Relaxed structures: R3m CsGeI3(11-20) on F-43m InP(110)

1 cell of CsGeI3(11-20) on 2 of InP(110), with [1-10-1] along [001]; the film is strained by −0.2% and −3.0% in the plane and +1.2% along its normal. The learned potential PET-MAD placed the film on the substrate, for up to three pairs of terminations. DFT then relaxed up to 6 Å on each side of the interface, with the rest of the substrate held and the rest of the film rigid, and the same atoms of each slab alone.

The interface (6 Cs, 6 Ge, 18 I, 22 In and 22 P atoms), relaxed in r2SCAN+rVV10:
74
Lattice="0 5.886 0 -8.3241 0 0 0 0 61.44" pbc="T T F"
P -6.245 4.235 6.8
P -2.083 4.235 6.8
In -4.165 5.468 7.461
In -0.003 5.468 7.461
In -6.24 2.93 9.021
In -2.079 2.93 9.021
P -8.322 1.466 9.121
P -4.16 1.466 9.121
P -6.242 4.383 11.154
P -2.08 4.383 11.154
In -8.322 5.865 11.214
In -4.16 5.865 11.214
P -4.162 1.472 13.261
P 0 1.472 13.261
In -6.243 2.943 13.261
In -2.081 2.943 13.261
In -4.162 0 15.342
In 0 0 15.342
P -6.243 4.415 15.342
P -2.081 4.415 15.342
P -4.162 1.472 17.423
P 0 1.472 17.423
In -6.243 2.943 17.423
In -2.081 2.943 17.423
In -4.162 0 19.504
In 0 0 19.504
P -6.243 4.415 19.504
P -2.081 4.415 19.504
P -4.162 1.472 21.585
P 0 1.472 21.585
In -6.243 2.943 21.585
In -2.081 2.943 21.585
In -8.318 5.87 23.644
In -4.171 5.861 23.636
P -6.247 4.376 23.705
P -2.08 4.395 23.679
P -4.163 1.486 25.711
P -0.004 1.455 25.733
In -2.07 2.949 25.812
In -6.257 2.937 25.859
In -4.151 5.492 27.371
In -0.032 5.545 27.52
P -2.111 4.21 28.028
P -6.229 4.267 28.058
I -8.237 1.524 29.978
Ge -2.159 1.465 31.594
I -2.551 4.621 31.772
Cs -6.658 4.483 31.894
I -4.752 1.599 33.784
I -0.678 1.669 33.869
Ge -6.527 1.463 35.903
I -6.838 4.599 35.893
Cs -2.608 4.595 35.894
I -4.701 1.683 37.967
I -0.543 1.679 38.04
Ge -2.365 1.463 40.123
Cs -6.77 4.595 40.114
I -2.675 4.599 40.113
I -0.539 1.683 42.188
I -4.705 1.679 42.26
Ge -6.527 1.463 44.343
I -6.838 4.599 44.333
Cs -2.608 4.595 44.334
I -4.701 1.683 46.408
I -0.543 1.679 46.481
Ge -2.365 1.463 48.564
Cs -6.77 4.595 48.554
I -2.675 4.599 48.553
I -4.819 1.628 50.634
I -0.556 1.597 50.662
Cs -2.609 4.52 52.434
Ge -6.191 1.504 53.026
I -6.745 4.626 52.969
I -3.996 1.536 54.625

The strained slab of R3m CsGeI3(11-20) alone (6 Cs, 6 Ge and 18 I atoms), relaxed in r2SCAN+rVV10:
30
Lattice="0 5.886 0 -8.3241 0 0 0 0 38.4" pbc="T T F"
I -8.188 1.661 6.819
Ge -2.019 1.688 8.438
I -2.523 4.471 8.482
Cs -6.767 4.563 8.978
I -4.706 1.549 10.773
I -0.644 1.637 10.807
Ge -6.498 1.437 12.876
I -6.809 4.573 12.866
Cs -2.579 4.569 12.867
I -4.672 1.657 14.94
I -0.515 1.653 15.013
Ge -2.337 1.437 17.096
Cs -6.741 4.569 17.087
I -2.647 4.573 17.086
I -4.677 1.653 19.233
I -0.51 1.657 19.16
Ge -6.498 1.437 21.316
I -6.809 4.573 21.306
Cs -2.579 4.569 21.307
I -4.672 1.657 23.381
I -0.515 1.653 23.453
Ge -2.337 1.437 25.537
Cs -6.741 4.569 25.527
I -2.647 4.573 25.526
I -4.79 1.602 27.607
I -0.527 1.571 27.634
Cs -2.58 4.494 29.407
I -6.716 4.6 29.942
Ge -6.162 1.478 29.999
I -3.967 1.51 31.598
